Relaxed structures: Fm-3m Al(100) on Fm-3m NbC(100)

13 cells of Al(100) on 10 of NbC(100), with [05-1] along [01-2]; the film is strained by −1.3% and −1.3% in the plane and +1.6% along its normal. The learned potential PET-MAD placed the film on the substrate, for up to three pairs of terminations. DFT then relaxed up to 6 Å on each side of the interface, with the rest of the substrate held and the rest of the film rigid, and the same atoms of each slab alone.

The interface (Al78C60Nb60), relaxed in r2SCAN+rVV10:
198
Lattice="3.1643 9.493 0 -9.493 3.1643 0 0 0 38.4" pbc="T T F"
C -9.489 3.164 7.345
C -6.325 3.164 7.345
C -3.161 3.164 7.345
C 0.004 3.164 7.345
C -6.325 6.329 7.345
C -3.161 6.329 7.345
C 0.004 6.329 7.345
C -6.325 9.493 7.345
C -3.161 9.493 7.345
C 0.004 9.493 7.345
Nb -4.743 1.584 7.562
Nb -1.579 1.585 7.562
Nb -7.907 4.749 7.562
Nb -4.743 4.749 7.562
Nb -1.579 4.749 7.562
Nb -7.907 7.913 7.562
Nb -4.743 7.913 7.562
Nb -1.579 7.913 7.562
Nb 1.586 7.913 7.562
Nb -4.743 11.078 7.562
C -4.745 1.581 9.627
C -1.58 1.581 9.627
C -7.909 4.746 9.627
C -4.745 4.746 9.627
C -1.58 4.746 9.627
C -7.909 7.91 9.627
C -4.745 7.91 9.627
C -1.58 7.91 9.627
C 1.584 7.91 9.627
C -4.745 11.075 9.627
Nb -9.491 3.164 9.682
Nb -6.327 3.164 9.682
Nb -3.162 3.164 9.682
Nb 0.002 3.164 9.682
Nb -6.327 6.329 9.682
Nb -3.162 6.329 9.682
Nb 0.002 6.328 9.682
Nb -6.327 9.493 9.682
Nb -3.162 9.493 9.682
Nb 0.002 9.493 9.682
C 0 0 11.879
Nb -4.747 1.582 11.879
Nb -1.582 1.582 11.879
C -6.329 3.164 11.879
C -3.164 3.164 11.879
C 0 3.164 11.879
Nb -7.911 4.747 11.879
Nb -4.747 4.747 11.879
Nb -1.582 4.747 11.879
Nb 1.582 4.747 11.879
C -6.329 6.329 11.879
C -3.164 6.329 11.879
C 0 6.329 11.879
Nb -4.747 7.911 11.879
Nb -1.582 7.911 11.879
Nb 1.582 7.911 11.879
C -6.329 9.493 11.879
C -3.164 9.493 11.879
C 0 9.493 11.879
Nb -4.747 11.075 11.879
Nb -0.001 0.006 14.111
C -4.75 1.584 14.097
C -1.582 1.582 14.09
Nb -6.329 3.165 14.125
Nb -3.164 3.163 14.124
Nb 0.002 3.165 14.122
C -7.911 4.749 14.097
C -4.744 4.747 14.1
C -1.584 4.745 14.097
Nb -6.329 6.33 14.125
Nb -3.163 6.33 14.124
Nb 0.002 6.322 14.11
C -7.907 7.912 14.091
C -4.745 7.91 14.096
C -1.579 7.909 14.089
C 1.581 7.912 14.077
Nb -6.322 9.495 14.111
Nb -3.163 9.493 14.122
Nb -0.006 9.492 14.11
C -4.745 11.077 14.091
C -0.003 0.003 16.331
Nb -4.748 1.599 16.347
Nb -1.59 1.58 16.332
C 0 3.164 16.32
Nb -7.894 4.747 16.348
Nb -1.599 4.744 16.346
C 0.003 6.326 16.334
Nb -7.903 7.914 16.334
Nb -4.746 7.894 16.346
Nb -1.579 7.903 16.332
Nb 1.583 7.911 16.319
C -6.326 9.496 16.331
C -3.164 9.493 16.32
C -0.003 9.489 16.334
Nb -4.749 11.082 16.333
C -6.329 3.166 16.353
C -3.167 3.164 16.351
Nb -4.746 4.746 16.377
C -6.327 6.329 16.352
C -3.164 6.326 16.351
Nb -0.001 3.166 18.424
Nb -3.164 9.491 18.424
Nb -6.373 3.149 18.492
Nb -3.148 3.119 18.49
Nb -3.118 6.342 18.489
Nb 0.024 6.33 18.455
Nb -6.341 6.373 18.491
Nb -6.328 9.519 18.45
Nb 0 9.466 18.456
Nb 3.135 9.495 18.451
C 1.583 7.911 18.582
C -1.59 1.564 18.693
C -4.746 4.746 18.666
C -1.567 4.726 18.718
C -7.925 4.767 18.715
C -7.902 7.931 18.697
C -4.725 7.925 18.716
C -1.565 7.902 18.688
C -4.767 11.083 18.7
C -1.603 11.06 18.717
Al -4.723 4.738 20.688
Al -0.931 4.338 20.796
Al -8.519 5.128 20.777
Al 1.485 5.873 20.84
Al -4.335 8.523 20.785
Al -1.96 10.428 20.787
Al -5.857 10.95 20.838
Al -0.409 8.025 20.86
Al 1.724 9.92 20.856
Al -3.04 2.622 21.264
Al -6.828 3.051 21.275
Al -2.609 6.426 21.262
Al -6.415 6.841 21.274
Al 1.609 7.897 22.825
Al -1.007 2.294 22.938
Al 1.051 4.01 22.94
Al -2.283 8.451 22.939
Al -4 10.509 22.939
Al -8.903 3.284 22.984
Al -0.542 6.187 22.986
Al -6.175 8.916 22.981
Al -0.107 10.048 22.989
Al -4.951 2.788 23.11
Al -2.777 4.505 23.103
Al -6.669 4.966 23.113
Al -4.49 6.68 23.106
Al 1.372 5.958 25.03
Al -0.333 8.134 25.031
Al 1.843 9.839 25.031
Al -5.945 10.828 25.03
Al -2.99 2.527 25.079
Al -6.93 3.003 25.08
Al -0.824 4.245 25.055
Al -4.721 4.734 25.09
Al -8.622 5.224 25.055
Al -2.514 6.465 25.078
Al -6.452 6.943 25.079
Al -4.234 8.633 25.055
Al -2.048 10.328 25.056
Al -1.071 2.3 27.07
Al -4.965 2.787 27.07
Al -8.86 3.274 27.07
Al 1.12 4.004 27.07
Al -2.774 4.491 27.07
Al -6.669 4.978 27.07
Al -0.584 6.195 27.07
Al -4.478 6.682 27.07
Al 1.607 7.899 27.07
Al -2.288 8.386 27.07
Al -6.182 8.872 27.07
Al -0.097 10.09 27.07
Al -3.992 10.576 27.07
Al -3.019 2.543 29.106
Al -6.914 3.03 29.106
Al -0.828 4.247 29.106
Al -4.723 4.733 29.106
Al -8.617 5.22 29.106
Al 1.362 5.95 29.106
Al -2.532 6.437 29.106
Al -6.427 6.924 29.106
Al -0.342 8.141 29.106
Al -4.236 8.628 29.106
Al 1.849 9.845 29.106
Al -2.045 10.332 29.106
Al -5.94 10.819 29.106
Al -1.07 2.298 31.155
Al -4.965 2.785 31.155
Al -8.86 3.272 31.155
Al 1.12 4.002 31.155
Al -2.774 4.489 31.155
Al -6.669 4.976 31.155
Al -0.584 6.193 31.155
Al -4.478 6.68 31.155
Al 1.607 7.897 31.155
Al -2.288 8.383 31.155
Al -6.182 8.87 31.155
Al -0.097 10.087 31.155
Al -3.991 10.574 31.155

The strained slab of Fm-3m Al(100) alone (Al78), relaxed in r2SCAN+rVV10:
78
Lattice="3.1643 9.493 0 -9.493 3.1643 0 0 0 24" pbc="T T F"
Al -3.002 2.541 7.031
Al -6.897 3.028 7.031
Al -0.811 4.245 7.031
Al -4.706 4.732 7.031
Al -8.601 5.219 7.031
Al 1.379 5.949 7.031
Al -2.515 6.436 7.031
Al -6.41 6.923 7.031
Al -0.325 8.14 7.031
Al -4.219 8.627 7.031
Al 1.866 9.844 7.031
Al -2.028 10.331 7.031
Al -5.923 10.817 7.031
Al -1.055 2.298 9.04
Al -4.949 2.785 9.04
Al -8.844 3.272 9.04
Al 1.136 4.002 9.04
Al -2.759 4.489 9.04
Al -6.653 4.976 9.04
Al -0.568 6.193 9.04
Al -4.463 6.679 9.04
Al 1.623 7.897 9.04
Al -2.272 8.383 9.04
Al -6.167 8.87 9.04
Al -0.081 10.087 9.04
Al -3.976 10.574 9.04
Al -3.002 2.542 11.042
Al -6.897 3.028 11.042
Al -0.811 4.245 11.042
Al -4.706 4.732 11.042
Al -8.601 5.219 11.042
Al 1.379 5.949 11.042
Al -2.515 6.436 11.042
Al -6.41 6.923 11.042
Al -0.325 8.14 11.042
Al -4.219 8.627 11.042
Al 1.866 9.844 11.042
Al -2.028 10.331 11.042
Al -5.923 10.818 11.042
Al -1.055 2.298 13.017
Al -4.949 2.785 13.017
Al -8.844 3.272 13.017
Al 1.136 4.002 13.017
Al -2.759 4.489 13.017
Al -6.653 4.976 13.017
Al -0.568 6.193 13.017
Al -4.463 6.68 13.017
Al 1.623 7.897 13.017
Al -2.272 8.383 13.017
Al -6.167 8.87 13.017
Al -0.081 10.087 13.017
Al -3.976 10.574 13.017
Al -3.003 2.541 15.053
Al -6.898 3.027 15.053
Al -0.813 4.245 15.053
Al -4.707 4.731 15.053
Al -8.602 5.218 15.053
Al 1.378 5.948 15.053
Al -2.517 6.435 15.053
Al -6.411 6.922 15.053
Al -0.326 8.139 15.053
Al -4.22 8.626 15.053
Al 1.865 9.843 15.053
Al -2.03 10.33 15.053
Al -5.924 10.817 15.053
Al -1.055 2.296 17.102
Al -4.949 2.783 17.102
Al -8.844 3.27 17.102
Al 1.136 4 17.102
Al -2.759 4.487 17.102
Al -6.653 4.974 17.102
Al -0.568 6.191 17.102
Al -4.462 6.678 17.102
Al 1.623 7.895 17.102
Al -2.272 8.381 17.102
Al -6.166 8.868 17.102
Al -0.081 10.085 17.102
Al -3.976 10.572 17.102
